Relaxed structures: InP/In0.5Ga0.5As0.9375P0.0625 on In0.375Ga0.625As(110)

Each layer is strained to the substrate's lattice, and an alloy is one quasirandom cell.

Bulk In0.5Ga0.5As0.9375P0.0625, strained in its (110) plane (15 As, 8 Ga, 8 In and 1 P atoms), relaxed in r2SCAN+rVV10:
32
Lattice="8.2222 0 0 0 11.628 0 0 0 8.3123" pbc="T T T"
As 2.165 4.466 1.034
P 6.161 9.945 1.038
As 6.06 4.354 1.145
Ga 4.149 5.862 1.076
In 8.19 5.869 1.071
As 2.052 10.061 1.149
In 4.187 11.542 1.074
In 8.138 11.542 1.082
As 8.108 1.559 3.108
In 2.091 2.959 3.149
As 4.121 7.274 3.112
Ga 6.135 8.702 3.098
As 4.222 1.437 3.217
Ga 6.125 2.966 3.158
As 8.218 7.382 3.211
Ga 2.093 8.682 3.151
As 6.164 4.469 5.093
As 2.16 10.173 5.084
As 2.051 4.586 5.194
Ga 4.15 5.886 5.166
Ga 8.177 5.899 5.157
As 6.067 10.049 5.193
Ga 4.159 11.571 5.155
In 8.182 11.586 5.158
As 4.12 1.314 7.171
In 2.099 2.952 7.235
In 6.13 2.96 7.239
As 8.111 7.277 7.176
In 2.089 8.683 7.239
As 8.221 1.434 7.288
As 4.22 7.17 7.285
Ga 6.129 8.693 7.29

A superlattice of the two layers (30 As, 16 Ga, 48 In and 34 P atoms), relaxed in r2SCAN:
128
Lattice="8.2222 0 0 0 11.628 0 0 0 33.4156" pbc="T T T"
P 6.163 10.039 0.926
In 4.128 11.559 1.043
P 6.159 4.32 1.088
P 2.06 4.353 1.092
In 4.124 5.808 1.078
In 8.205 5.804 1.06
P 2.056 10.112 1.069
In 8.202 11.553 1.084
P 4.116 1.379 3.134
In 2.054 2.857 3.146
In 6.168 8.69 3.105
P 8.216 1.378 3.167
In 6.166 2.859 3.162
P 4.112 7.227 3.176
P 8.22 7.218 3.164
In 2.053 8.686 3.167
P 2.056 4.292 5.246
P 6.167 10.114 5.222
In 4.113 11.591 5.247
P 6.166 4.297 5.256
In -0.001 5.771 5.252
In 4.111 5.773 5.262
P 2.055 10.12 5.263
In 8.22 11.591 5.271
P 4.113 1.392 7.347
In 2.057 2.869 7.349
P 0 7.208 7.346
In 6.165 8.684 7.333
P 8.221 1.397 7.364
In 6.165 2.871 7.357
P 4.112 7.205 7.363
In 2.057 8.681 7.355
P 2.057 4.308 9.441
In 8.221 5.78 9.446
P 6.166 10.105 9.448
In 4.113 11.585 9.444
P 6.167 4.304 9.453
In 4.114 5.783 9.472
P 2.057 10.112 9.453
In 8.221 11.583 9.454
P 4.111 1.391 11.542
In 2.056 2.868 11.529
In 6.167 2.863 11.544
P 0.001 7.211 11.544
P 0.002 1.387 11.551
P 4.112 7.208 11.584
In 2.057 8.684 11.553
In 6.167 8.684 11.563
P 2.058 4.302 13.622
P 6.165 4.303 13.635
In 8.22 5.773 13.637
In 4.112 11.586 13.639
In 4.114 5.777 13.692
P 2.061 10.108 13.656
P 6.163 10.112 13.673
In 0.001 11.587 13.653
P 4.121 1.377 15.743
P 8.214 1.415 15.735
In 2.073 2.866 15.711
In 6.15 2.886 15.735
P 8.21 7.236 15.71
In 2.075 8.655 15.743
P 4.129 7.167 15.839
In 6.152 8.693 15.789
As 2.156 4.46 17.785
Ga 4.123 5.889 17.835
In 8.16 11.626 17.837
As 6.06 4.392 17.894
In 8.204 5.891 17.853
As 2.052 10.109 17.918
In 4.168 11.621 17.874
P 6.166 10.07 17.95
As 8.112 1.621 19.881
In 2.09 3.017 19.943
Ga 6.124 3.027 19.927
As 4.119 7.309 19.88
Ga 2.094 8.729 19.924
Ga 6.134 8.753 19.931
As 4.217 1.5 20.022
As 8.218 7.423 19.987
In 8.183 0.005 21.924
As 6.164 4.52 21.872
Ga 4.149 5.937 21.943
Ga 8.176 5.952 21.945
As 2.16 10.217 21.861
Ga 4.157 11.619 21.95
As 2.05 4.642 21.984
As 6.066 10.098 22.01
As 4.119 1.365 23.962
In 2.097 3.003 24.022
In 6.133 3.006 24.017
As 8.11 7.325 23.968
In 2.087 8.731 24.021
As 0.001 1.479 24.06
As 4.22 7.222 24.06
Ga 6.129 8.742 24.093
As 2.167 4.505 26.143
P 6.162 10.001 26.139
As 6.061 4.402 26.238
Ga 4.148 5.906 26.153
In 8.195 5.911 26.173
As 2.05 10.109 26.244
In 4.182 11.594 26.178
In 8.141 11.596 26.176
As 8.107 1.614 28.204
As 4.123 7.32 28.181
Ga 2.094 8.728 28.246
Ga 6.137 8.75 28.183
As 4.224 1.488 28.322
In 2.092 3.007 28.269
Ga 6.125 3.021 28.258
As 8.219 7.426 28.314
In 8.185 0.01 30.249
As 6.165 4.515 30.203
Ga 4.148 5.935 30.226
As 2.158 10.227 30.174
As 2.052 4.633 30.319
Ga 8.179 5.948 30.267
As 6.074 10.102 30.263
Ga 4.159 11.624 30.263
As 4.111 1.38 32.275
In 6.148 2.991 32.348
As 4.207 7.261 32.296
As 8.122 7.299 32.307
Ga 6.145 8.739 32.341
In 2.071 8.757 32.34
As 0.007 1.46 32.397
In 2.081 3.004 32.371
